Relaxed structures: P63/mmc Cr2AlC(0001) on P2/c Lu2WO6(001)

11 cells of Cr2AlC(0001) on 2 of Lu2WO6(001), with [5-4-10] along [100]; the film is strained by +4.1% and −1.8% in the plane and −0.9% along its normal. The learned potential PET-MAD placed the film on the substrate, for up to three pairs of terminations. DFT then relaxed up to 6 Å on each side of the interface, with the rest of the substrate held and the rest of the film rigid, and the same atoms of each slab alone.

The interface (22 Al, 22 C, 44 Cr, 32 Lu, 96 O and 16 W atoms), relaxed in r2SCAN+rVV10:
232
Lattice="0 7.4543 0 -10.4172 0 0 0 0 46.08" pbc="T T F"
O -9.249 1.781 6.714
O -4.041 1.781 6.714
O -5.375 6.751 6.857
O -0.166 6.751 6.857
O -6.723 3.152 6.961
O -1.515 3.152 6.961
Lu -8.559 3.941 7.093
Lu -3.35 3.941 7.093
O -8.077 6.14 7.121
O -2.868 6.14 7.121
W -9.17 0.182 7.493
W -3.961 0.182 7.493
O -10.136 4.489 8.622
O -4.927 4.489 8.622
O -7.677 0.702 8.729
O -2.468 0.702 8.729
Lu -6.215 2.48 8.842
Lu -1.007 2.48 8.842
Lu -6.496 6.093 8.752
Lu -1.287 6.093 8.752
O -10.202 0.376 9.08
O -4.994 0.376 9.08
O -7.709 4.088 9.155
O -2.5 4.088 9.155
O -9.668 2.714 10.366
O -4.46 2.714 10.366
W -9.166 4.483 10.398
W -3.958 4.483 10.398
O -8.018 6.123 10.457
O -2.81 6.123 10.457
Lu -8.736 0.713 10.752
Lu -3.528 0.713 10.752
O -5.393 5.592 10.79
O -0.184 5.592 10.79
O -7.036 2.053 11.068
O -1.828 2.053 11.068
O -8.594 4.286 12.159
O -3.386 4.286 12.159
O -10.252 0.738 12.345
O -5.043 0.738 12.345
Lu -6.849 5.606 12.448
Lu -1.641 5.606 12.448
O -7.62 0.177 12.718
O -2.411 0.177 12.718
W -6.485 1.838 12.815
W -1.277 1.838 12.815
O -5.936 3.596 12.815
O -0.727 3.596 12.815
O -5.394 5.966 14.026
O -0.185 5.966 14.026
O -7.913 2.248 14.071
O -2.705 2.248 14.071
Lu -9.175 0.15 14.286
Lu -3.966 0.15 14.286
Lu -9.46 3.877 14.286
Lu -4.252 3.877 14.286
O -5.394 1.788 14.546
O -0.185 1.788 14.546
O -7.913 5.506 14.501
O -2.705 5.506 14.501
O -5.936 4.158 15.757
O -0.727 4.158 15.757
W -6.485 5.916 15.757
W -1.277 5.916 15.757
O -7.62 0.123 15.854
O -2.411 0.123 15.854
Lu -6.849 2.148 16.124
Lu -1.641 2.148 16.124
O -10.252 7.016 16.228
O -5.043 7.016 16.228
O -8.594 3.468 16.413
O -3.386 3.468 16.413
O -7.032 5.717 17.525
O -1.823 5.717 17.525
O -5.374 2.169 17.71
O -0.165 2.169 17.71
Lu -8.777 7.037 17.814
Lu -3.568 7.037 17.814
O -8.006 1.608 18.083
O -2.797 1.608 18.083
W -9.141 3.269 18.18
W -3.932 3.269 18.18
O -9.69 5.027 18.18
O -4.481 5.027 18.18
O -7.712 3.679 19.436
O -2.504 3.679 19.436
O -10.232 7.397 19.391
O -5.023 7.397 19.391
Lu -6.451 1.581 19.651
Lu -1.242 1.581 19.651
Lu -6.166 5.308 19.651
Lu -0.957 5.308 19.651
O -10.232 3.219 19.912
O -5.023 3.219 19.912
O -7.712 6.937 19.867
O -2.504 6.937 19.867
O -9.69 5.589 21.122
O -4.481 5.589 21.122
W -9.141 7.347 21.122
W -3.932 7.347 21.122
O -8.006 1.554 21.22
O -2.797 1.554 21.22
Lu -8.777 3.579 21.489
Lu -3.568 3.579 21.489
O -5.374 0.992 21.593
O -0.165 0.992 21.593
O -7.032 4.899 21.778
O -1.823 4.899 21.778
O -8.598 7.159 22.897
O -3.386 7.197 22.9
O -5.071 3.519 23.043
O -10.287 3.477 23.1
Lu -6.84 1.018 23.231
Lu -1.621 1.017 23.261
O -7.636 3.029 23.465
O -2.412 3.03 23.491
W -6.476 4.673 23.501
W -1.247 4.709 23.503
O -5.975 6.451 23.541
O -0.703 6.483 23.516
O -2.735 5.156 24.64
O -7.944 5.073 24.733
O -5.369 1.347 24.862
Lu -4.021 3.002 25.017
Lu -9.401 6.754 25.037
Lu -4.329 6.802 25.049
O -0.218 1.203 25.061
Lu -9.22 2.913 25.07
O -7.951 0.905 25.24
O -5.39 4.654 25.184
O -0.162 4.777 25.189
O -2.757 0.988 25.356
W -6.541 1.374 26.626
W -1.49 1.753 26.638
Lu -6.923 4.948 26.601
Lu -1.754 5.206 26.562
O -6.114 6.931 26.576
O -7.76 2.921 26.751
O -2.645 3.267 26.752
O -0.03 2.924 26.931
O -3.564 6.187 26.942
O -5.163 2.734 27.11
O -8.679 6.038 27.239
O -0.729 6.959 27.464
Cr -6.55 7.109 28.563
Cr -7.575 2.209 28.706
Cr -1.725 0.747 28.766
Cr -4.803 1.63 28.775
Cr -0.017 2.87 28.829
Cr -2.758 3.439 28.806
Cr -5.575 4.06 28.832
Cr -3.7 6.195 28.765
Cr -9.601 7.433 28.772
Cr -8.631 4.995 28.879
Cr -0.902 5.669 29.038
C -6.881 5.309 29.639
C -7.889 0.584 29.668
C -5.008 7.369 29.673
C -3.119 1.915 29.81
C -8.846 3.339 29.797
C -4.052 4.638 29.791
C -0.286 1.27 29.887
C -6.026 2.6 29.892
C -1.245 3.96 29.869
C -2.247 6.668 29.944
C -9.746 6.045 30.055
Cr -3.506 0.362 30.828
Cr -9.091 1.685 30.818
Cr -7.259 3.772 30.843
Cr -5.373 5.792 30.791
Cr -8.042 6.481 30.809
Cr -6.317 0.996 30.852
Cr -1.56 2.354 30.919
Cr -4.376 3.048 30.901
Cr -2.535 5.068 30.937
Cr -10.086 4.402 30.965
Cr -0.622 7.15 31.045
Al -7.534 2.135 32.941
Al -5.648 4.181 32.94
Al -9.368 0.089 32.966
Al -1.918 0.781 32.985
Al -4.717 1.438 32.952
Al -10.357 2.747 32.971
Al -2.808 3.468 32.98
Al -8.457 4.849 32.966
Al -0.922 5.497 33.001
Al -3.787 6.204 32.954
Al -6.583 6.86 32.963
Cr -3.453 0.348 35.031
Cr -6.294 1.025 35.031
Cr -9.135 1.703 35.031
Cr -1.559 2.381 35.031
Cr -4.4 3.058 35.031
Cr -7.241 3.736 35.031
Cr -10.082 4.414 35.031
Cr -2.506 5.091 35.031
Cr -5.347 5.769 35.031
Cr -8.188 6.447 35.031
Cr -0.612 7.124 35.031
C -7.877 0.583 36.1
C -0.301 1.261 36.1
C -3.142 1.938 36.1
C -5.983 2.616 36.1
C -8.824 3.294 36.1
C -1.248 3.971 36.1
C -4.089 4.649 36.1
C -6.93 5.327 36.1
C -9.771 6.004 36.1
C -2.195 6.682 36.1
C -5.036 7.36 36.1
Cr -9.46 0.141 37.145
Cr -1.884 0.819 37.145
Cr -4.725 1.497 37.145
Cr -7.566 2.174 37.145
Cr -10.407 2.852 37.145
Cr -2.831 3.53 37.145
Cr -5.672 4.207 37.145
Cr -8.513 4.885 37.145
Cr -0.937 5.562 37.145
Cr -3.778 6.24 37.145
Cr -6.619 6.918 37.145
Al -3.461 0.37 39.301
Al -6.302 1.047 39.301
Al -9.143 1.725 39.301
Al -1.567 2.403 39.301
Al -4.407 3.08 39.301
Al -7.249 3.758 39.301
Al -10.09 4.436 39.301
Al -2.514 5.113 39.301
Al -5.355 5.791 39.301
Al -8.196 6.469 39.301
Al -0.62 7.146 39.301

The strained slab of P63/mmc Cr2AlC(0001) alone (22 Al, 22 C and 44 Cr atoms), relaxed in r2SCAN+rVV10:
88
Lattice="0 7.4543 0 -10.4172 0 0 0 0 24" pbc="T T F"
Cr -9.47 0.105 6.776
Cr -1.894 0.783 6.776
Cr -4.735 1.46 6.776
Cr -7.576 2.138 6.776
Cr 0 2.816 6.776
Cr -2.841 3.493 6.776
Cr -5.682 4.171 6.776
Cr -8.523 4.849 6.776
Cr -0.947 5.526 6.776
Cr -3.788 6.204 6.776
Cr -6.629 6.882 6.776
C -7.888 0.548 7.765
C -0.312 1.226 7.765
C -3.153 1.903 7.765
C -5.994 2.581 7.765
C -8.835 3.259 7.765
C -1.259 3.936 7.765
C -4.1 4.614 7.765
C -6.941 5.292 7.765
C -9.782 5.969 7.765
C -2.206 6.647 7.765
C -5.047 7.325 7.765
Cr -3.475 0.322 8.846
Cr -6.316 0.999 8.846
Cr -9.157 1.677 8.846
Cr -1.581 2.354 8.846
Cr -4.422 3.032 8.846
Cr -7.263 3.71 8.846
Cr -10.104 4.388 8.846
Cr -2.528 5.065 8.846
Cr -5.369 5.743 8.846
Cr -8.21 6.421 8.846
Cr -0.634 7.098 8.846
Al -9.455 0.063 10.922
Al -1.879 0.741 10.922
Al -4.72 1.418 10.922
Al -7.561 2.096 10.922
Al -10.402 2.774 10.922
Al -2.826 3.451 10.922
Al -5.667 4.129 10.922
Al -8.508 4.807 10.922
Al -0.932 5.484 10.922
Al -3.773 6.162 10.922
Al -6.614 6.84 10.922
Cr -3.469 0.317 12.991
Cr -6.31 0.994 12.991
Cr -9.151 1.672 12.991
Cr -1.575 2.35 12.991
Cr -4.416 3.027 12.991
Cr -7.257 3.705 12.991
Cr -10.098 4.383 12.991
Cr -2.522 5.06 12.991
Cr -5.363 5.738 12.991
Cr -8.204 6.416 12.991
Cr -0.628 7.093 12.991
C -7.894 0.552 14.06
C -0.318 1.23 14.06
C -3.159 1.907 14.06
C -6 2.585 14.06
C -8.841 3.263 14.06
C -1.265 3.94 14.06
C -4.106 4.618 14.06
C -6.947 5.296 14.06
C -9.788 5.973 14.06
C -2.212 6.651 14.06
C -5.053 7.329 14.06
Cr -9.477 0.11 15.105
Cr -1.9 0.788 15.105
Cr -4.742 1.466 15.105
Cr -7.583 2.143 15.105
Cr -0.006 2.821 15.105
Cr -2.847 3.499 15.105
Cr -5.689 4.176 15.105
Cr -8.53 4.854 15.105
Cr -0.953 5.532 15.105
Cr -3.795 6.209 15.105
Cr -6.636 6.887 15.105
Al -3.477 0.339 17.261
Al -6.318 1.016 17.261
Al -9.159 1.694 17.261
Al -1.583 2.372 17.261
Al -4.424 3.05 17.261
Al -7.265 3.727 17.261
Al -10.106 4.405 17.261
Al -2.53 5.082 17.261
Al -5.371 5.76 17.261
Al -8.212 6.438 17.261
Al -0.636 7.115 17.261

The interface (22 Al, 22 C, 44 Cr, 32 Lu, 96 O and 16 W atoms), relaxed in r2SCAN+rVV10:
232
Lattice="0 7.4543 0 -10.4172 0 0 0 0 48" pbc="T T F"
O -8.381 0.87 7.128
O -3.172 0.87 7.128
O -10.351 6.546 8.291
O -5.143 6.546 8.291
W -9.089 0.436 8.618
W -3.881 0.436 8.618
Lu -9.206 4.472 8.615
Lu -3.997 4.472 8.615
O -9.921 2.238 8.691
O -4.712 2.238 8.691
O -7.967 6.17 8.708
O -2.759 6.17 8.708
O -7.777 0.897 10.011
O -2.568 0.897 10.011
O -5.289 4.483 10.173
O -0.08 4.483 10.173
Lu -6.498 6.3 10.211
Lu -1.29 6.3 10.211
Lu -6.154 2.369 10.417
Lu -0.946 2.369 10.417
O -7.966 4.023 10.381
O -2.757 4.023 10.381
O -10.323 0.431 10.583
O -5.114 0.431 10.583
W -9.165 4.483 11.848
W -3.957 4.483 11.848
O -9.731 2.741 11.89
O -4.522 2.741 11.89
O -7.959 6.103 11.876
O -2.751 6.103 11.876
Lu -8.83 0.678 12.114
Lu -3.621 0.678 12.114
O -5.309 5.643 12.303
O -0.101 5.643 12.303
O -7.079 2.046 12.491
O -1.87 2.046 12.491
O -8.594 4.286 13.585
O -3.386 4.286 13.585
O -10.252 0.738 13.771
O -5.043 0.738 13.771
Lu -6.849 5.606 13.874
Lu -1.641 5.606 13.874
O -7.62 0.177 14.144
O -2.411 0.177 14.144
W -6.485 1.838 14.241
W -1.277 1.838 14.241
O -5.936 3.596 14.241
O -0.727 3.596 14.241
O -7.913 2.248 15.497
O -2.705 2.248 15.497
O -5.394 5.966 15.452
O -0.185 5.966 15.452
Lu -9.175 0.15 15.712
Lu -3.966 0.15 15.712
Lu -9.46 3.877 15.712
Lu -4.252 3.877 15.712
O -7.913 5.506 15.927
O -2.705 5.506 15.927
O -5.394 1.788 15.973
O -0.185 1.788 15.973
O -5.936 4.158 17.183
O -0.727 4.158 17.183
W -6.485 5.916 17.183
W -1.277 5.916 17.183
O -7.62 0.123 17.28
O -2.411 0.123 17.28
Lu -6.849 2.148 17.55
Lu -1.641 2.148 17.55
O -10.252 7.016 17.654
O -5.043 7.016 17.654
O -8.594 3.468 17.839
O -3.386 3.468 17.839
O -7.032 5.717 18.951
O -1.823 5.717 18.951
O -5.374 2.169 19.136
O -0.165 2.169 19.136
Lu -8.777 7.037 19.24
Lu -3.568 7.037 19.24
O -8.006 1.608 19.509
O -2.797 1.608 19.509
W -9.141 3.269 19.606
W -3.932 3.269 19.606
O -9.69 5.027 19.607
O -4.481 5.027 19.607
O -10.232 7.397 20.817
O -5.023 7.397 20.817
O -7.712 3.679 20.862
O -2.504 3.679 20.862
Lu -6.451 1.581 21.077
Lu -1.242 1.581 21.077
Lu -6.166 5.308 21.077
Lu -0.957 5.308 21.077
O -10.232 3.219 21.338
O -5.023 3.219 21.338
O -7.712 6.937 21.293
O -2.504 6.937 21.293
O -9.69 5.589 22.548
O -4.481 5.589 22.548
W -9.141 7.347 22.549
W -3.932 7.347 22.549
O -8.006 1.554 22.646
O -2.797 1.554 22.646
Lu -8.777 3.579 22.915
Lu -3.568 3.579 22.915
O -5.374 0.992 23.019
O -0.165 0.992 23.019
O -7.032 4.899 23.204
O -1.823 4.899 23.204
O -3.36 7.15 24.309
O -8.568 7.156 24.307
O -5.135 3.453 24.436
O -10.295 3.498 24.494
Lu -6.83 1.074 24.635
Lu -1.605 1.043 24.697
O -7.689 3.096 24.921
O -2.443 3.058 24.908
W -6.451 4.682 24.922
W -1.242 4.683 24.936
O -5.964 6.47 24.932
O -0.681 6.457 24.993
O -2.634 5.151 26.219
O -5.393 1.283 26.283
O -7.79 5.119 26.336
Lu -4.279 6.776 26.349
O -0.251 1.373 26.432
Lu -9.412 6.787 26.408
O -5.156 4.698 26.498
O -2.793 0.871 26.639
O -7.962 1.003 26.593
Lu -9.169 2.945 26.57
Lu -3.915 2.875 26.553
O -0.092 4.629 26.657
W -6.58 1.224 28.017
Lu -6.511 4.745 28.048
O -5.901 6.867 28.032
Lu -1.583 5.024 28.065
W -1.477 1.034 28.151
O -2.383 2.961 28.153
O -0.19 6.883 28.201
O -5.45 2.768 28.3
O -8.031 3.193 28.471
O -2.705 6.855 28.735
O -8.103 0.397 29.003
O -0.019 2.142 29.037
Cr -8.488 2.011 30.114
Cr -6.522 7.155 30.065
Cr -5.729 2.497 30.241
Cr -9.665 6.592 30.16
Cr -3.663 0.37 30.332
Cr -2.83 3.142 30.252
Cr -7.69 4.373 30.338
Cr -0.059 3.692 30.412
Cr -4.75 5.2 30.431
Cr -1.015 1.167 30.494
Cr -2.009 5.954 30.477
C -7.972 6.099 31.124
C -6.964 1.346 31.22
C -4.126 2.02 31.226
C -9.76 0.682 31.318
C -6.04 4.079 31.335
C -0.381 5.402 31.293
C -3.175 4.712 31.392
C -5.035 6.77 31.361
C -1.349 2.733 31.47
C -8.902 3.381 31.466
C -2.243 0.027 31.565
Cr -8.18 0.197 32.268
Cr -5.405 0.91 32.324
Cr -7.267 2.895 32.39
Cr -4.471 3.572 32.389
Cr -9.198 5.022 32.352
Cr -6.415 5.666 32.364
Cr -0.594 7.003 32.434
Cr -2.622 1.628 32.472
Cr -10.085 2.236 32.48
Cr -1.619 4.301 32.458
Cr -3.525 6.338 32.505
Al -3.848 0.496 34.501
Al -0.965 1.172 34.505
Al -8.505 1.812 34.48
Al -5.695 2.501 34.48
Al -2.881 3.228 34.515
Al -10.405 3.901 34.495
Al -7.599 4.548 34.468
Al -4.803 5.204 34.481
Al -1.886 5.924 34.513
Al -9.435 6.612 34.481
Al -6.646 7.267 34.459
Cr -8.238 0.233 36.555
Cr -5.397 0.91 36.555
Cr -2.556 1.588 36.555
Cr -10.132 2.266 36.555
Cr -7.291 2.943 36.555
Cr -4.45 3.621 36.555
Cr -1.609 4.299 36.555
Cr -9.185 4.976 36.555
Cr -6.344 5.654 36.555
Cr -3.503 6.332 36.555
Cr -0.662 7.009 36.555
C -9.822 0.675 37.624
C -6.981 1.353 37.624
C -4.14 2.03 37.624
C -1.299 2.708 37.624
C -8.875 3.386 37.624
C -6.034 4.063 37.624
C -3.193 4.741 37.624
C -0.352 5.419 37.624
C -7.928 6.096 37.624
C -5.087 6.774 37.624
C -2.246 7.452 37.624
Cr -3.828 0.439 38.669
Cr -0.987 1.117 38.669
Cr -8.563 1.794 38.669
Cr -5.722 2.472 38.669
Cr -2.881 3.15 38.669
Cr -0.04 3.827 38.669
Cr -7.616 4.505 38.669
Cr -4.775 5.183 38.669
Cr -1.934 5.86 38.669
Cr -9.51 6.538 38.669
Cr -6.669 7.216 38.669
Al -8.246 0.211 40.826
Al -5.405 0.888 40.826
Al -2.564 1.566 40.826
Al -10.14 2.244 40.826
Al -7.299 2.921 40.826
Al -4.458 3.599 40.826
Al -1.617 4.277 40.826
Al -9.193 4.954 40.826
Al -6.352 5.632 40.826
Al -3.511 6.31 40.826
Al -0.67 6.987 40.826

The interface (22 Al, 22 C, 44 Cr, 32 Lu, 96 O and 16 W atoms), relaxed in r2SCAN+rVV10:
232
Lattice="0 7.4543 0 -10.4172 0 0 0 0 46.08" pbc="T T F"
O -9.249 1.781 6.691
O -4.041 1.781 6.691
O -5.375 6.751 6.833
O -0.166 6.751 6.833
O -6.723 3.152 6.938
O -1.515 3.152 6.938
Lu -8.559 3.941 7.07
Lu -3.35 3.941 7.07
O -8.077 6.14 7.097
O -2.868 6.14 7.097
W -9.17 0.182 7.469
W -3.961 0.182 7.469
O -10.136 4.489 8.599
O -4.927 4.489 8.599
O -7.677 0.702 8.705
O -2.468 0.702 8.705
Lu -6.496 6.093 8.728
Lu -1.287 6.093 8.728
Lu -6.215 2.48 8.819
Lu -1.007 2.48 8.819
O -10.202 0.376 9.056
O -4.994 0.376 9.056
O -7.709 4.088 9.131
O -2.5 4.088 9.131
O -9.668 2.714 10.342
O -4.46 2.714 10.342
W -9.166 4.483 10.374
W -3.958 4.483 10.374
O -8.018 6.123 10.433
O -2.81 6.123 10.433
Lu -8.736 0.713 10.729
Lu -3.528 0.713 10.729
O -5.393 5.592 10.766
O -0.184 5.592 10.766
O -7.036 2.053 11.045
O -1.828 2.053 11.045
O -8.594 4.286 12.136
O -3.386 4.286 12.136
O -10.252 0.738 12.321
O -5.043 0.738 12.321
Lu -6.849 5.606 12.425
Lu -1.641 5.606 12.425
O -7.62 0.177 12.694
O -2.411 0.177 12.694
W -6.485 1.838 12.791
W -1.277 1.838 12.791
O -5.936 3.596 12.792
O -0.727 3.596 12.792
O -7.913 2.248 14.047
O -2.705 2.248 14.047
O -5.394 5.966 14.002
O -0.185 5.966 14.002
Lu -9.175 0.15 14.263
Lu -3.966 0.15 14.263
Lu -9.46 3.877 14.263
Lu -4.252 3.877 14.263
O -5.394 1.788 14.523
O -0.185 1.788 14.523
O -7.913 5.506 14.478
O -2.705 5.506 14.478
O -5.936 4.158 15.733
O -0.727 4.158 15.733
W -6.485 5.916 15.734
W -1.277 5.916 15.734
O -7.62 0.123 15.831
O -2.411 0.123 15.831
Lu -6.849 2.148 16.1
Lu -1.641 2.148 16.1
O -10.252 7.016 16.204
O -5.043 7.016 16.204
O -8.594 3.468 16.389
O -3.386 3.468 16.389
O -7.032 5.717 17.501
O -1.823 5.717 17.501
O -5.374 2.169 17.686
O -0.165 2.169 17.686
Lu -8.777 7.037 17.79
Lu -3.568 7.037 17.79
O -8.006 1.608 18.059
O -2.797 1.608 18.059
W -9.141 3.269 18.157
W -3.932 3.269 18.157
O -9.69 5.027 18.157
O -4.481 5.027 18.157
O -7.712 3.679 19.413
O -2.504 3.679 19.413
O -10.232 7.397 19.367
O -5.023 7.397 19.367
Lu -6.451 1.581 19.628
Lu -1.242 1.581 19.628
Lu -6.166 5.308 19.628
Lu -0.957 5.308 19.628
O -7.712 6.937 19.843
O -2.504 6.937 19.843
O -10.232 3.219 19.888
O -5.023 3.219 19.888
O -9.69 5.589 21.099
O -4.481 5.589 21.099
W -9.141 7.347 21.099
W -3.932 7.347 21.099
O -8.006 1.554 21.196
O -2.797 1.554 21.196
Lu -8.777 3.579 21.466
Lu -3.568 3.579 21.466
O -5.374 0.992 21.569
O -0.165 0.992 21.569
O -7.032 4.899 21.755
O -1.823 4.899 21.755
O -8.613 7.168 22.881
O -3.392 7.163 22.859
O -5.058 3.567 23.026
O -10.243 3.515 23.078
Lu -6.862 1.029 23.232
Lu -1.636 0.992 23.159
O -2.388 3.018 23.432
O -7.632 3.058 23.471
W -6.479 4.692 23.487
W -1.236 4.667 23.479
O -5.981 6.468 23.515
O -0.72 6.452 23.557
O -2.756 5.118 24.627
O -0.183 1.293 24.812
O -5.379 1.423 24.821
O -7.945 5.113 24.774
Lu -3.971 3.045 25.001
Lu -9.463 6.814 25.049
Lu -4.31 6.793 25.015
Lu -9.153 2.94 25.114
O -2.736 0.915 25.202
O -5.381 4.673 25.169
O -0.157 4.688 25.225
O -7.999 0.997 25.28
W -1.414 1.568 26.434
O -6.007 7.035 26.355
O -2.307 3.157 26.5
Lu -1.74 5.301 26.505
W -6.402 1.431 26.61
Lu -6.848 5.124 26.595
O -0.674 7.145 26.915
O -7.537 3.04 27.027
O -3.521 6.259 27.049
O -10.193 2.406 27.078
O -4.923 2.753 27.071
O -8.725 5.984 27.455
Al -8.147 0.019 28.64
Al -4.573 3.406 28.788
Al -3.55 6.207 28.827
Al -0.692 6.994 28.826
Al -10.165 2.242 28.882
Al -7.39 2.827 28.934
Al -5.522 0.781 29.017
Al -2.504 1.508 28.978
Al -9.193 5.042 28.978
Al -1.513 4.339 29.135
Al -6.167 5.539 29.225
Cr -9.797 0.585 30.842
Cr -4.12 1.942 30.924
Cr -8.866 3.318 30.886
Cr -3.219 4.646 30.941
Cr -2.222 7.333 30.908
Cr -6.952 1.285 31.021
Cr -1.274 2.642 30.952
Cr -6.017 3.932 31.015
Cr -0.297 5.373 31.022
Cr -7.878 6.032 30.984
Cr -5.043 6.715 31.004
C -3.773 0.373 32.008
C -0.947 1.029 31.962
C -8.562 1.722 31.971
C -2.862 3.069 31.995
C -0.006 3.76 32.013
C -7.593 4.428 32.019
C -4.754 5.093 32.044
C -1.915 5.778 32.013
C -9.468 6.488 32.017
C -5.695 2.372 32.055
C -6.637 7.146 32.054
Cr -10.117 2.158 33.038
Cr -8.24 0.146 33.068
Cr -5.354 0.81 33.099
Cr -2.521 1.481 33.052
Cr -7.307 2.842 33.088
Cr -4.424 3.503 33.083
Cr -1.597 4.194 33.073
Cr -9.158 4.874 33.08
Cr -6.321 5.552 33.097
Cr -3.471 6.227 33.073
Cr -0.64 6.93 33.064
Al -9.811 0.552 35.139
Al -6.97 1.23 35.139
Al -4.129 1.908 35.139
Al -1.288 2.585 35.139
Al -8.864 3.263 35.139
Al -6.023 3.941 35.139
Al -3.182 4.618 35.139
Al -0.341 5.296 35.139
Al -7.917 5.974 35.139
Al -5.076 6.651 35.139
Al -2.235 7.329 35.139
Cr -8.225 0.119 37.229
Cr -5.384 0.797 37.229
Cr -2.543 1.475 37.229
Cr -10.119 2.152 37.229
Cr -7.278 2.83 37.229
Cr -4.437 3.508 37.229
Cr -1.596 4.185 37.229
Cr -9.172 4.863 37.229
Cr -6.331 5.541 37.229
Cr -3.49 6.218 37.229
Cr -0.648 6.896 37.229
C -3.804 0.355 38.314
C -0.963 1.032 38.314
C -8.539 1.71 38.314
C -5.698 2.388 38.314
C -2.857 3.065 38.314
C -0.016 3.743 38.314
C -7.592 4.421 38.314
C -4.751 5.098 38.314
C -1.91 5.776 38.314
C -9.486 6.454 38.314
C -6.645 7.131 38.314
Cr -9.795 0.593 39.304
Cr -6.954 1.27 39.304
Cr -4.113 1.948 39.304
Cr -1.271 2.626 39.304
Cr -8.848 3.303 39.304
Cr -6.007 3.981 39.304
Cr -3.166 4.659 39.304
Cr -0.325 5.336 39.304
Cr -7.901 6.014 39.304
Cr -5.06 6.692 39.304
Cr -2.219 7.369 39.304

The strained slab of P63/mmc Cr2AlC(0001) alone (22 Al, 22 C and 44 Cr atoms), relaxed in r2SCAN+rVV10:
88
Lattice="0 7.4543 0 -10.4172 0 0 0 0 24" pbc="T T F"
Al -8.231 0.093 6.847
Al -5.39 0.77 6.847
Al -2.549 1.448 6.847
Al -10.125 2.126 6.847
Al -7.284 2.803 6.847
Al -4.443 3.481 6.847
Al -1.602 4.159 6.847
Al -9.178 4.836 6.847
Al -6.337 5.514 6.847
Al -3.496 6.192 6.847
Al -0.655 6.869 6.847
Cr -9.813 0.54 8.916
Cr -6.972 1.218 8.916
Cr -4.131 1.895 8.916
Cr -1.29 2.573 8.916
Cr -8.866 3.251 8.916
Cr -6.025 3.928 8.916
Cr -3.184 4.606 8.916
Cr -0.342 5.284 8.916
Cr -7.919 5.961 8.916
Cr -5.078 6.639 8.916
Cr -2.237 7.317 8.916
C -3.817 0.307 9.973
C -0.975 0.984 9.973
C -8.552 1.662 9.973
C -5.71 2.34 9.973
C -2.869 3.017 9.973
C -0.028 3.695 9.973
C -7.605 4.373 9.973
C -4.763 5.05 9.973
C -1.922 5.728 9.973
C -9.499 6.406 9.973
C -6.658 7.083 9.973
Cr -8.235 0.077 11.034
Cr -5.393 0.755 11.034
Cr -2.552 1.432 11.034
Cr -10.129 2.11 11.034
Cr -7.287 2.788 11.034
Cr -4.446 3.465 11.034
Cr -1.605 4.143 11.034
Cr -9.181 4.821 11.034
Cr -6.34 5.498 11.034
Cr -3.499 6.176 11.034
Cr -0.658 6.854 11.034
Al -9.828 0.498 13.099
Al -6.987 1.176 13.099
Al -4.146 1.854 13.099
Al -1.304 2.531 13.099
Al -8.881 3.209 13.099
Al -6.04 3.887 13.099
Al -3.198 4.564 13.099
Al -0.357 5.242 13.099
Al -7.934 5.92 13.099
Al -5.092 6.597 13.099
Al -2.252 7.275 13.099
Cr -8.242 0.065 15.189
Cr -5.4 0.743 15.189
Cr -2.559 1.421 15.189
Cr -10.136 2.098 15.189
Cr -7.295 2.776 15.189
Cr -4.453 3.454 15.189
Cr -1.612 4.131 15.189
Cr -9.188 4.809 15.189
Cr -6.348 5.487 15.189
Cr -3.506 6.164 15.189
Cr -0.665 6.842 15.189
C -3.82 0.3 16.274
C -0.98 0.978 16.274
C -8.556 1.656 16.274
C -5.715 2.333 16.274
C -2.873 3.011 16.274
C -0.033 3.689 16.274
C -7.609 4.367 16.274
C -4.768 5.044 16.274
C -1.926 5.722 16.274
C -9.503 6.399 16.274
C -6.662 7.077 16.274
Cr -9.812 0.538 17.265
Cr -6.97 1.216 17.265
Cr -4.129 1.894 17.265
Cr -1.288 2.571 17.265
Cr -8.864 3.249 17.265
Cr -6.023 3.927 17.265
Cr -3.182 4.604 17.265
Cr -0.341 5.282 17.265
Cr -7.917 5.96 17.265
Cr -5.076 6.637 17.265
Cr -2.235 7.315 17.265
